Relaxed surfaces of CaLaOSb (P4/nmm)

Miller indices refer to the conventional cell with roughly a = 4.7 Å, c = 9.1 Å. A slab's termination, or an adsorbate's site, needn't be the most stable one. Unless it was free, the lattice is the bulk crystal's, which may come from another functional.

A (001) slab (4 Ca, 4 La, 4 O and 4 Sb atoms), relaxed in r2SCAN+rVV10:
16
Lattice="4.5902 0 0 0 4.5902 0 0 0 30.9079" pbc="T T F"
La 1.148 1.148 7.879
Sb 3.443 3.443 8.027
O 1.148 1.148 10.101
Ca 3.443 1.148 10.83
Ca 1.148 3.443 10.83
O 3.443 3.443 11.553
Sb 1.148 1.148 13.608
La 3.443 3.443 13.833
La 1.148 1.148 17.075
Sb 3.443 3.443 17.3
O 1.148 1.148 19.355
Ca 3.443 1.148 20.078
Ca 1.148 3.443 20.078
O 3.443 3.443 20.807
Sb 1.148 1.148 22.881
La 3.443 3.443 23.028
